Relaxed structures: SnPtO4

In SnPtO4, one O atom in 16 (next to 1 Pt and 2 Sn) was replaced by N, F or S. All runs used one cell of 24 atoms, in which the atoms and the lattice relaxed.

F substituting for O (next to 1 Pt and 2 Sn) in SnPtO4 (I41md), 1 in 16, spin-polarized, relaxed in HSE06:
24
Lattice="0 0.0489 -6.3815 0 6.6441 -0.0503 6.535 0 0" pbc="T T T"
O 3.267 5.388 -4.86
Sn 0 6.53 -4.877
O 3.267 1.315 -4.795
Pt 3.267 3.352 -4.836
O 0 4.548 -4.843
F 0 1.939 -4.589
O 2.017 3.325 -3.282
O 4.518 3.325 -3.282
O 1.261 6.649 -3.261
O 5.273 6.649 -3.261
Pt 3.267 6.66 -3.26
Sn 0 3.458 -3.165
O 3.267 1.267 -1.672
O 0 2.111 -1.654
Sn 3.267 3.324 -1.667
O 0 4.77 -1.672
O 3.267 5.393 -1.714
Pt 0 0.086 -1.629
Sn 3.267 0.008 -0.053
Pt 0 3.314 -0.055
O 1.229 0.075 -0.046
O 5.306 0.075 -0.046
O 2.019 3.306 -0.037
O 4.516 3.306 -0.037

F substituting for O (next to 1 Pt and 2 Sn) in SnPtO4 (I41md), 1 in 16, spin-polarized, relaxed in PBEsol:
24
Lattice="0 0.0407 -6.4364 0 6.6477 -0.0422 6.5374 0 0" pbc="T T T"
Pt 3.269 3.343 -4.875
O 0 4.545 -4.898
O 3.269 5.38 -4.89
Sn 0 6.541 -4.911
O 3.269 1.302 -4.833
F 0 1.965 -4.656
O 2.018 3.309 -3.313
O 4.519 3.309 -3.313
O 1.259 6.635 -3.276
O 5.278 6.635 -3.276
Pt 3.269 6.654 -3.28
Sn 0 3.478 -3.188
O 3.269 1.257 -1.69
O 0 2.122 -1.662
Sn 3.269 3.317 -1.679
O 3.269 5.387 -1.724
Pt 0 0.088 -1.637
O 0 4.757 -1.631
Pt 0 3.315 -0.053
Sn 3.269 6.647 -0.097
O 1.229 0.101 -0.047
O 5.309 0.101 -0.047
O 2.015 3.3 -0.032
O 4.522 3.3 -0.032

F substituting for O (next to 1 Pt and 2 Sn) in SnPtO4 (I41md), 1 in 16, spin-polarized, relaxed in r2SCAN:
24
Lattice="0 0.0485 -6.4255 0 6.6565 -0.0502 6.5501 0 0" pbc="T T T"
Pt 3.275 3.356 -4.871
O 0 4.558 -4.878
O 3.275 5.399 -4.899
Sn 0 6.549 -4.912
O 3.275 1.312 -4.832
F 0 1.95 -4.618
O 2.018 3.327 -3.301
O 4.532 3.327 -3.301
O 1.262 6.657 -3.288
Pt 3.275 6.67 -3.281
O 5.289 6.657 -3.288
Sn 0 3.471 -3.19
O 3.275 1.27 -1.678
O 0 2.122 -1.671
Sn 3.275 3.328 -1.681
O 0 4.772 -1.668
O 3.275 5.395 -1.718
Pt 0 0.088 -1.639
Sn 3.275 0.006 -0.055
Pt 0 3.317 -0.055
O 1.236 0.087 -0.039
O 5.315 0.087 -0.039
O 2.023 3.308 -0.044
O 4.527 3.308 -0.044

S substituting for O (next to 1 Pt and 2 Sn) in SnPtO4 (I41md), 1 in 16, relaxed in HSE06:
24
Lattice="0.0076 0.0081 -6.4141 -0.0937 6.7169 -0.0087 6.5698 -0.091 -0.0075" pbc="T T T"
S 5.968 1.873 -4.895
O 0.066 4.56 -4.86
Sn 0.082 6.5 -4.878
O 3.199 1.275 -4.81
Pt 3.211 3.356 -4.814
O 3.123 5.404 -4.813
O 1.969 3.256 -3.263
O 1.325 0.045 -3.193
Pt 3.324 -0.032 -3.203
O 4.438 3.519 -3.237
O 5.255 6.535 -3.23
Sn 6.508 3.354 -3.146
O 3.398 1.262 -1.663
O 3.166 5.423 -1.671
Pt 0.032 0.014 -1.63
O 6.448 2.001 -1.601
Sn 3.202 3.346 -1.645
O 0.106 4.752 -1.635
O 1.315 0.019 -0.102
O 5.277 6.42 -0.101
Sn 3.357 -0.023 -0.05
O 1.941 3.239 -0.006
Pt 6.495 3.289 -0.05
O 4.462 3.483 -0.027

S substituting for O (next to 1 Pt and 2 Sn) in SnPtO4 (I41md), 1 in 16, relaxed in PBEsol:
24
Lattice="0.0128 0.0068 -6.4652 -0.0881 6.6953 -0.0073 6.5699 -0.0852 -0.0129" pbc="T T T"
O 1.943 3.154 -6.468
S 5.884 1.852 -4.949
Pt 3.202 3.347 -4.855
O 0.124 4.534 -4.901
Sn 0.16 6.491 -4.921
O 3.168 1.267 -4.839
O 3.049 5.397 -4.844
O 1.962 3.189 -3.295
O 4.425 3.579 -3.275
O 5.276 6.487 -3.265
Pt 3.341 -0.028 -3.226
O 1.341 0.124 -3.203
Sn 6.494 3.337 -3.183
O 3.48 1.263 -1.682
Sn 3.19 3.336 -1.661
O 3.163 5.412 -1.685
Pt 0.042 0.012 -1.646
O 6.383 1.988 -1.617
O 0.193 4.722 -1.642
Sn 3.39 -0.02 -0.051
O 1.338 0.083 -0.126
O 5.314 6.347 -0.104
Pt 6.484 3.27 -0.049
O 4.446 3.553 -0.019

S substituting for O (next to 1 Pt and 2 Sn) in SnPtO4 (I41md), 1 in 16, relaxed in r2SCAN:
24
Lattice="0.0091 0.0075 -6.4492 -0.1003 6.7329 -0.008 6.5859 -0.0974 -0.0091" pbc="T T T"
S 5.956 1.866 -4.926
O 0.105 4.572 -4.879
Sn 0.088 6.519 -4.908
O 3.189 1.27 -4.84
Pt 3.213 3.36 -4.841
O 3.093 5.418 -4.843
O 1.966 3.226 -3.272
O 4.449 3.558 -3.252
O 5.265 6.515 -3.257
Pt 3.335 -0.035 -3.22
O 1.328 0.087 -3.212
Sn 6.519 3.355 -3.167
O 3.439 1.266 -1.665
Sn 3.207 3.349 -1.656
O 3.153 5.429 -1.674
Pt 0.033 0.014 -1.64
O 6.424 1.999 -1.616
O 0.143 4.759 -1.646
O 1.326 0.045 -0.102
Sn 3.371 -0.029 -0.052
O 5.286 6.393 -0.095
O 1.943 3.208 -0.013
Pt 6.507 3.288 -0.048
O 4.464 3.532 -0.03
